Relaxed point defects in Lu2Ta2TiSi4 (P21)

Each is one defect in a periodic cell, named by the atoms that it adds and removes. Nearby atoms may have rearranged, and its site needn't be the most stable one. Unless it was free, the lattice is the bulk crystal's, which may come from another functional.

One Lu vacancy (Lu11Si24Ta12Ti6), relaxed in r2SCAN:
53
Lattice="2.1791 6.9413 -6.4058 6.9276 -6.9413 -0.0032 -4.7485 -6.9413 -6.4026" pbc="T T T"
Si 1.206 -3.718 -12.073
Ta 3.803 -3.466 -11.199
Lu 1.514 -1.19 -10.791
Si 3.583 -6.064 -10.417
Si -0.511 -3.234 -10.366
Ta 1.575 -4.707 -9.608
Ta -1.979 -1.237 -9.63
Si 0.114 -6.702 -8.853
Si 0.11 0.238 -8.889
Si 2.955 -9.535 -8.811
Si 2.931 -2.607 -8.805
Lu 5.027 -4.633 -8.457
Lu -1.901 -4.653 -8.433
Ta 2.722 -6.933 -8.017
Ta 2.721 -0.001 -8.005
Lu 0.426 -9.236 -7.584
Lu 0.413 -2.287 -7.582
Lu 7.347 -2.296 -7.604
Si 5.326 -7.168 -7.239
Si 2.5 2.607 -7.168
Si 2.51 -11.275 -7.15
Si -1.61 -7.177 -7.138
Si 2.505 -4.342 -7.139
Si 5.347 -0.233 -7.149
Ti 3.906 -9.154 -6.383
Ti 0.476 -5.697 -6.415
Ti 3.869 -2.217 -6.386
Ti 0.474 1.221 -6.423
Ti 7.414 1.241 -6.445
Ti 3.867 4.702 -6.402
Si 5.956 -3.718 -5.661
Si 8.783 -0.866 -5.672
Si 1.869 -7.81 -5.645
Si -0.95 -3.638 -5.597
Si 1.822 -0.877 -5.615
Lu 4.003 -5.832 -5.214
Lu -2.983 -5.744 -5.206
Lu 3.924 1.167 -5.214
Ta 1.631 -3.465 -4.78
Ta 1.63 3.471 -4.801
Lu 6.262 -1.192 -4.381
Si 1.415 -6.066 -4
Si 4.234 -3.24 -3.958
Si 1.374 0.853 -3.997
Si 4.277 -10.107 -3.938
Ta 2.742 -8.178 -3.166
Ta -0.595 -4.726 -3.211
Ta 6.323 -4.688 -3.186
Ta 2.77 -1.239 -3.186
Si 4.916 -6.775 -2.542
Si 0.729 -2.571 -2.452
Lu 2.857 -4.671 -2.026
Ta 0.538 0.008 -1.623

One Ti vacancy (Lu12Si24Ta12Ti5), relaxed in r2SCAN:
53
Lattice="2.1791 6.9413 -6.4058 6.9276 -6.9413 -0.0032 -4.7485 -6.9413 -6.4026" pbc="T T T"
Si 1.206 -3.706 -12.065
Ta 3.796 -3.472 -11.187
Lu 1.532 -1.175 -10.791
Si 3.559 -6.062 -10.425
Si -0.513 -3.216 -10.351
Ta 1.561 -4.699 -9.615
Ta -1.986 -1.208 -9.625
Si 0.112 0.254 -8.853
Si 2.967 -9.512 -8.79
Si 0.114 -6.692 -8.848
Si 2.942 -2.605 -8.814
Lu 5.021 -4.654 -8.455
Lu -1.902 -4.653 -8.421
Ta 2.738 -6.926 -8.03
Ta 2.722 0.005 -8.017
Lu 0.426 -9.23 -7.577
Lu 0.444 -2.284 -7.595
Lu 7.354 -2.296 -7.601
Si 5.292 -7.242 -7.194
Si 2.489 -4.338 -7.164
Si 2.481 2.598 -7.159
Si 2.517 -11.269 -7.138
Si -1.597 -7.189 -7.136
Si 5.335 -0.237 -7.142
Ti 0.468 -5.687 -6.409
Ti 3.881 -2.236 -6.398
Ti 0.457 1.201 -6.404
Ti 7.419 1.261 -6.447
Ti 3.866 4.71 -6.39
Si 1.993 -7.86 -5.668
Si -0.953 -3.69 -5.651
Si 5.963 -3.721 -5.667
Si 8.774 -0.865 -5.666
Si 1.879 -0.871 -5.643
Lu -2.997 -5.783 -5.208
Lu 3.942 -5.743 -5.24
Lu 3.936 1.183 -5.223
Ta 1.649 -3.468 -4.785
Ta 1.622 3.47 -4.795
Lu -0.657 -1.194 -4.38
Lu 6.258 -1.188 -4.379
Si 4.232 -10.15 -3.978
Si 1.413 -6.091 -4.019
Si 1.404 0.869 -3.989
Si 4.245 -3.232 -3.949
Ta 2.765 -8.187 -3.165
Ta -0.588 -4.7 -3.223
Ta 6.343 -4.683 -3.195
Ta 2.782 -1.239 -3.184
Si 4.866 -6.695 -2.474
Si 0.768 -2.598 -2.409
Lu 2.834 -4.66 -2.027
Ta 0.551 -0.002 -1.611

One Ta vacancy (Lu12Si24Ta11Ti6), relaxed in r2SCAN:
53
Lattice="2.1791 6.9413 -6.4058 6.9276 -6.9413 -0.0032 -4.7485 -6.9413 -6.4026" pbc="T T T"
Si 1.217 -3.718 -12.059
Ta 3.805 -3.475 -11.197
Lu 1.515 -1.184 -10.784
Si 3.575 -6.084 -10.401
Si -0.506 -3.222 -10.329
Ta 1.573 -4.71 -9.594
Ta -1.976 -1.246 -9.562
Si 0.033 -6.656 -8.904
Si 0.128 0.236 -8.857
Si 2.977 -9.601 -8.815
Si 2.946 -2.584 -8.816
Lu -1.93 -4.673 -8.418
Lu 5.005 -4.685 -8.427
Ta 2.738 0.01 -8.012
Lu 0.423 -9.225 -7.589
Lu 0.441 -2.282 -7.595
Lu 7.35 -2.292 -7.584
Si 2.497 -11.286 -7.156
Si 2.477 -4.266 -7.167
Si 2.502 2.607 -7.162
Si -1.599 -7.182 -7.138
Si -1.513 -0.273 -7.117
Si 5.336 -0.238 -7.131
Ti 0.509 -5.701 -6.474
Ti 3.886 -9.154 -6.42
Ti 3.876 -2.218 -6.385
Ti 0.494 1.245 -6.426
Ti 7.427 1.234 -6.431
Ti 3.878 4.709 -6.383
Si -0.972 -3.726 -5.684
Si 5.962 -3.696 -5.654
Si 1.867 -7.815 -5.632
Si 1.866 -0.861 -5.647
Si 8.784 -0.867 -5.646
Lu -3 -5.773 -5.218
Lu 3.929 -5.771 -5.245
Lu 3.932 1.182 -5.214
Ta 1.622 -3.472 -4.804
Ta 1.642 3.475 -4.792
Lu -0.668 -1.195 -4.392
Lu 6.283 -1.165 -4.333
Si 4.226 -10.172 -3.962
Si 1.416 -6.069 -4.005
Si 4.236 -3.233 -3.962
Si 1.398 0.867 -4.001
Ta 2.765 -8.176 -3.183
Ta -0.604 -4.713 -3.22
Ta 6.322 -4.718 -3.215
Ta 2.763 -1.24 -3.186
Si 4.861 -6.704 -2.464
Si 0.761 -2.606 -2.411
Lu 2.845 -4.661 -2.037
Ta 0.542 -0.007 -1.61

One Si vacancy (Lu12Si23Ta12Ti6), relaxed in r2SCAN:
53
Lattice="2.1791 6.9413 -6.4058 6.9276 -6.9413 -0.0032 -4.7485 -6.9413 -6.4026" pbc="T T T"
Si 1.213 -3.708 -12.077
Ta 3.799 -3.469 -11.202
Lu 1.509 -1.168 -10.792
Si 3.585 -6.071 -10.394
Si -0.506 -3.223 -10.369
Ta 1.573 -4.702 -9.613
Ta -1.97 -1.237 -9.592
Si 0.126 -6.698 -8.852
Si 0.123 0.241 -8.859
Si 2.948 -9.543 -8.812
Si 2.939 -2.605 -8.814
Lu -1.925 -4.682 -8.511
Lu 5.012 -4.673 -8.407
Ta 2.723 -6.943 -7.998
Ta 2.721 0.006 -8.019
Lu 0.428 -9.224 -7.586
Lu 0.424 -2.321 -7.581
Lu 7.351 -2.288 -7.59
Si 2.512 -11.291 -7.161
Si 2.498 2.605 -7.187
Si 5.332 -7.232 -7.126
Si -1.599 -7.149 -7.128
Si 2.492 -4.333 -7.148
Si 5.33 -0.237 -7.143
Ti 3.84 -9.196 -6.365
Ti 0.492 -5.693 -6.42
Ti 3.886 -2.234 -6.386
Ti 0.496 1.233 -6.438
Ti 7.412 1.236 -6.43
Ti 3.88 4.717 -6.397
Si 5.963 -3.719 -5.672
Si 1.854 -0.894 -5.652
Si 8.793 -0.867 -5.651
Si 1.853 -7.801 -5.637
Lu 3.94 -5.775 -5.208
Lu -2.988 -5.737 -5.2
Lu 3.928 1.178 -5.232
Ta 1.675 -3.468 -4.786
Ta 1.63 3.463 -4.805
Lu -0.671 -1.253 -4.39
Lu 6.267 -1.188 -4.381
Si 1.397 -6.044 -3.994
Si 4.246 -3.229 -3.954
Si 1.39 0.845 -4.021
Si 4.217 -10.162 -3.924
Ta 2.753 -8.17 -3.172
Ta -0.623 -4.661 -3.24
Ta 6.333 -4.707 -3.219
Ta 2.792 -1.226 -3.187
Si 4.872 -6.71 -2.473
Si 0.78 -2.596 -2.425
Lu 2.854 -4.654 -2.024
Ta 0.55 -0.003 -1.616
